Relaxed structures from a DFT study of an extra F atom in amorphous Ti35Al15N50

They can include metastable forms, forms that only their symmetry keeps from distorting, and reference structures, such as a clean host or a free molecule. Many lattices were held, and may come from another functional. Learned potentials proposed many of the starting structures, and made any amorphous part.

A cell of the glass with one added F atom (18 Al, 1 F, 60 N and 42 Ti atoms), relaxed in r2SCAN:
121
Lattice="10.9604 0.0214 -0.0928 0.0251 11.1713 -0.1283 -0.0965 -0.1298 11.0848" pbc="T T T"
Al 8.981 9.334 0.058
Ti 4.207 11.062 0.216
N 3.307 3.584 0.265
Ti 7.569 6.927 0.256
Ti 6.959 0.464 0.532
Al 10.345 4.782 0.494
N 10.879 1.174 0.572
N 10.835 9.19 0.574
N 5.698 9.805 0.635
Ti 1.983 1.869 0.672
N 6.066 4.1 0.667
N 9.199 6.146 1.132
Ti 4.732 7.882 1.056
N 2.492 0.054 1.269
Ti 1.899 9.304 1.372
N 8.518 10.624 1.405
N 5.195 1.268 1.488
N 7.926 2.054 1.473
N 3.992 5.963 1.515
Al 9.773 2.342 1.6
Ti 10.538 10.945 1.699
Ti 7.106 9.207 1.826
N 1.012 7.3 1.857
N 6.407 7.381 2.143
N 10.432 3.948 2.205
Ti 3.234 4.101 2.186
Ti 10.028 7.657 2.194
Ti 6.277 2.865 2.29
N 1.95 2.495 2.543
N 3.537 8.64 2.535
Ti 2.623 6.811 2.623
Ti 5.769 5.593 2.694
Al 9.092 5.128 2.76
Al 2.267 0.717 3.073
N 7.401 4.461 3.093
Al 5.26 0.439 3.216
Ti 8.048 0.71 3.156
N 9.907 1.192 3.243
N 1.059 10.382 3.195
N 4.657 3.821 3.389
Al 0.86 3.66 3.5
N 6.291 10.064 3.454
N 2.072 5.14 3.678
N 9.25 8.866 3.66
N 10.087 6.326 3.804
Ti 5.129 8.336 3.894
N 6.467 1.755 4.04
Ti 2.396 9.112 4.122
N 3.737 0.778 4.209
N 4.941 6.368 4.395
Al 10.734 9.813 4.442
Al 7.718 9.461 4.545
Ti 0.916 6.541 4.821
Ti 7.393 3.66 4.885
Al 3.489 5.315 4.937
Al 10.228 1.608 5.031
Ti 4.749 2.724 4.962
N 0.471 3.052 5.235
N 0.913 8.461 5.239
N 8.253 11.064 5.18
Ti 9.03 7.16 5.309
N 8.112 5.436 5.546
N 6.877 8.148 5.546
N 3.864 9.268 5.461
N 8.791 2.558 5.783
Ti 6.379 6.271 5.815
Al 3.764 0.01 5.883
N 10.807 -0.002 5.92
Ti 6.806 1.072 5.899
Ti 9.785 4.437 6.077
N 3.529 3.843 6.214
N 2.6 6.442 6.203
N 10.704 6.182 6.395
N 6.254 2.958 6.484
Ti 1.825 2.82 6.566
N 5.396 0.049 6.723
Al 3.008 8.147 6.672
N 9.384 8.754 6.707
Ti 5.69 9.231 6.847
Ti 9.168 10.801 6.812
N 2.477 0.906 6.983
Ti 0.15 7.92 7.136
Al 1.22 10.795 7.071
Al 2.693 5.159 7.439
N 6.065 5.655 7.617
Ti 8.181 2.639 7.698
Ti 5.133 3.758 7.832
N 1.739 9.118 7.776
N 1.22 4.143 7.877
N 9.134 4.385 7.938
N 4.384 8.164 8.03
N 6.963 9.752 8.26
N 9.382 1.248 8.36
Ti 10.67 5.512 8.447
Ti 8.675 8.389 8.552
Ti 5.547 0.461 8.725
Al 7.625 5.305 8.716
Al 4.907 6.556 8.713
N 4.324 2.24 8.833
F 0.799 -0.004 8.957
Ti 2.882 1.09 9.023
N 3.648 5.191 9.023
N 10.664 7.463 9.022
Al 3.097 9.009 9.115
Ti 8.031 0.017 9.274
N 9.473 9.899 9.446
N 3.977 10.601 9.351
Ti 0.334 9.244 9.659
N 1.401 2.227 9.849
Ti 2.038 4.069 9.833
N 6.74 1.607 9.902
Ti 10.473 1.864 9.876
Ti 5.968 8.985 9.902
N 5.518 6.955 10.421
N 0.641 5.183 10.502
N 2.17 8.41 10.579
N 9.463 3.243 10.698
Ti 4.824 2.319 10.847
Ti 7.517 3.072 10.866
Ti 0.655 7.133 10.933
Ti 4.598 5.091 10.963
